Relaxed point defects in TiHf3B8O20 (P1)

Each is one defect in a periodic cell, named by the atoms that it adds and removes. Nearby atoms may have rearranged, and its site needn't be the most stable one. Unless it was free, the lattice is the bulk crystal's, which may come from another functional.

B in place of one Hf atom (B33Hf11O80Ti4, charge -1), loosely relaxed in r2SCAN:
128
Lattice="8.6868 6.8408 -0.0159 -8.7359 6.903 -0.0259 -0.0974 6.845 8.9087" pbc="T T T"
O 0.962 9.649 0.238
O 5.353 9.626 0.238
O -3.443 9.684 0.244
O 0.872 2.668 0.407
O -2.768 5.36 0.532
O 1.571 5.401 0.481
O 5.868 5.36 0.494
O 1.487 12.185 0.485
B 6.383 8.712 0.624
B -6.661 8.685 0.682
B 2.021 8.74 0.656
B -2.397 8.784 0.664
O -3.1 7.641 1.34
O 1.387 7.625 1.31
O -7.303 7.568 1.381
O 5.791 7.617 1.391
B 1.964 6.297 1.481
B 6.348 6.29 1.512
B -2.382 6.365 1.528
Hf -0.044 11.016 1.509
Hf -4.433 11.106 1.486
Hf 4.372 11.054 1.52
B 1.98 13.11 1.494
O -1.23 2.444 1.645
B 0.124 2.775 1.553
O -5.292 6.27 1.638
O -5.754 9.289 1.64
O -1.458 9.34 1.632
O 2.996 9.28 1.65
O -0.958 13.158 1.648
O 3.446 6.335 1.656
O -1.023 6.649 1.7
O -7.942 9.596 2.732
O 1.248 12.608 2.747
O -3.107 12.695 2.72
O -3.08 5.828 2.763
O 1.332 5.964 2.792
O 5.269 9.627 2.819
O 0.881 9.668 2.828
Ti 0.019 7.504 2.916
Ti -4.368 7.607 2.948
B -6.453 9.712 2.875
O -3.538 9.685 2.85
B -2.101 9.688 2.925
B 2.301 9.668 2.922
Ti 4.297 7.561 2.964
B 6.673 9.729 3.016
O -5.956 11.057 3.035
Ti -0.089 14.277 3.043
O -1.52 11.034 3.1
O 2.897 10.997 3.141
O -1.495 4.139 3.258
B 2.208 5.339 3.745
B -2.167 12.156 3.734
B -2.08 5.295 3.783
B 2.243 12.141 3.762
O 2.814 8.693 3.89
O -5.957 8.782 3.865
O -1.551 8.769 3.896
O -1.541 15.561 3.861
O 3.28 13.098 4.118
O -1.038 6.232 4.162
O 3.343 6.18 4.154
O -1.078 13.058 4.159
O -3.452 7.577 4.65
O 0.921 7.525 4.738
O -3.45 14.401 4.651
O 0.902 14.362 4.671
O -7.278 11.887 4.929
O -2.958 11.854 4.904
O 1.462 11.856 4.968
O 5.795 11.879 4.992
B -2.372 15.294 5.047
B 1.971 15.313 5.049
B 1.987 8.411 5.086
B -2.346 8.464 5.054
O 1.362 9.577 5.731
O 5.718 9.553 5.712
O 1.295 16.443 5.682
O -2.998 9.598 5.759
Hf -0.067 6.106 5.947
B -6.786 10.916 5.896
B -2.442 10.932 5.896
B 1.949 10.876 5.935
B 6.297 10.874 5.924
O -1.018 10.96 5.939
Hf 4.248 12.96 5.926
O -5.374 10.923 6.006
O 3.364 10.903 6.027
O 7.708 10.881 6.04
Hf -0.078 12.942 6.004
Hf -4.462 12.975 5.951
O 2.949 7.917 6.143
O -1.418 7.952 6.124
O -1.428 14.788 6.109
O 2.928 14.822 6.086
O 1.229 11.311 7.212
O 5.587 11.286 7.212
O -3.165 11.421 7.155
O 5.155 14.341 7.249
O 1.22 18.184 7.173
O 0.812 7.465 7.302
Hf -0.173 9.58 7.327
O -3.552 14.36 7.256
O 0.815 14.37 7.258
B -2.12 7.45 7.388
Hf 4.256 9.519 7.356
Hf -4.452 9.567 7.358
B -6.524 14.346 7.377
B -2.142 14.333 7.395
B 2.229 14.336 7.373
Hf -0.135 16.409 7.355
O -5.911 13.034 7.544
O 2.81 13.009 7.481
O 7.147 12.97 7.502
O -1.518 13.025 7.559
B -2.118 11.844 8.226
B 6.551 11.835 8.219
B -6.508 11.87 8.222
B 2.188 11.888 8.26
O -1.6 8.322 8.417
O -1.172 10.855 8.428
O -6.043 15.297 8.375
O -1.681 15.284 8.382
O 2.73 15.262 8.366
O -5.422 10.995 8.611
O 3.266 10.961 8.596
O -1.117 17.853 8.586

B in place of one Ti atom (B33Hf12O80Ti3, charge -1), loosely relaxed in r2SCAN:
128
Lattice="8.6868 6.8408 -0.0159 -8.7359 6.903 -0.0259 -0.0974 6.845 8.9087" pbc="T T T"
O 0.995 2.804 0.248
O 0.964 9.597 0.216
O 5.276 9.594 0.252
O -3.393 9.679 0.251
O -2.834 5.339 0.514
O 5.914 5.35 0.525
O 1.52 5.374 0.494
O 1.489 12.16 0.493
B -2.374 8.728 0.642
B -6.702 8.778 0.62
B 2.029 8.709 0.676
B 6.386 8.757 0.693
O -7.301 7.611 1.125
B -6.698 6.423 1.316
O -3.047 7.606 1.312
O 1.376 7.597 1.383
O 5.793 7.586 1.431
Hf -0.021 10.912 1.437
B -2.403 6.326 1.514
B 2.005 6.297 1.513
Hf 4.322 11.033 1.509
Hf -4.4 11.081 1.508
Hf -0.036 4.173 1.559
O 3.433 6.314 1.634
B 6.338 6.276 1.556
O -1.394 9.216 1.645
O -5.726 9.3 1.642
O -1.431 2.541 1.652
O -5.345 6.32 1.65
O -0.975 6.362 1.66
O 2.957 9.273 1.67
O -0.915 13.088 1.703
O -3.112 12.655 2.739
O 0.964 3.062 2.826
O -3.124 5.842 2.758
O 1.306 5.8 2.756
O -3.507 9.605 2.846
O 0.834 9.603 2.837
O 1.062 12.683 2.789
B -2.089 9.621 2.921
O 5.166 9.637 2.856
B 2.262 9.674 2.93
B -6.428 9.756 2.913
B -0.246 13.156 2.912
Ti -4.46 7.646 2.957
Ti -0.037 7.56 2.952
Ti 4.342 7.621 2.984
B 6.643 9.655 2.964
O 2.76 11.055 3.046
O -1.52 4.202 3.131
O -1.538 10.97 3.069
O -5.735 11.067 3.144
B -2.19 12.095 3.732
B -2.13 5.326 3.764
B 2.289 5.306 3.756
B 2.17 12.169 3.779
O -5.952 8.733 3.87
O -1.536 8.715 3.903
O 2.821 8.772 3.918
O 7.138 8.815 3.963
O -1.015 13.003 4.037
O 3.329 6.251 4.139
O 3.232 13.078 4.136
O -1.052 6.236 4.151
O -3.454 14.428 4.633
O 0.925 7.53 4.652
O -3.463 7.555 4.657
O 1.411 11.774 4.932
O -7.233 11.901 4.94
O -2.901 11.858 4.941
O 0.981 14.277 4.86
O 5.781 11.85 4.955
B -2.357 15.36 5.025
B -2.356 8.424 5.076
B 2.007 8.417 5.075
B 1.94 15.251 5.067
O -2.987 9.577 5.742
O 1.318 16.443 5.704
O 1.372 9.543 5.78
O 5.711 9.564 5.806
Hf -0.063 6.095 5.948
B -6.765 10.909 5.899
B -2.393 10.892 5.929
B 1.941 10.866 5.927
B 6.288 10.891 5.931
Hf -4.465 12.983 5.937
Hf 4.247 12.969 5.936
O -5.351 10.938 6.022
O -0.99 10.912 6.008
O 3.356 10.916 6.025
O 7.703 10.918 6.026
Hf -0.018 13.01 5.996
O -1.413 7.904 6.126
O 2.952 7.87 6.097
O -1.431 14.777 6.095
O 2.973 14.852 6.157
O -3.12 11.352 7.187
O 1.24 11.354 7.194
O 5.588 11.363 7.211
O -3.56 14.35 7.237
O 1.21 18.195 7.167
O 0.839 7.467 7.256
O 5.18 14.308 7.269
Hf -0.137 16.375 7.291
B -2.098 7.458 7.42
Hf -4.445 9.534 7.364
Hf -0.102 9.541 7.39
Hf 4.27 9.531 7.37
B -2.148 14.324 7.363
B 2.244 14.346 7.414
B -6.488 14.361 7.362
O 0.823 14.382 7.355
O -1.543 13.024 7.549
O 2.809 13.01 7.51
O -5.897 13.037 7.566
O 7.211 12.988 7.575
B -6.513 11.862 8.21
B -2.145 11.865 8.219
B 2.2 11.872 8.232
B 6.569 11.853 8.228
O -5.983 15.347 8.301
O -1.614 8.391 8.417
O 2.757 15.22 8.434
O -1.671 15.267 8.356
O -5.449 10.971 8.595
O -1.088 10.972 8.564
O 3.28 10.992 8.617
O -1.124 17.809 8.57
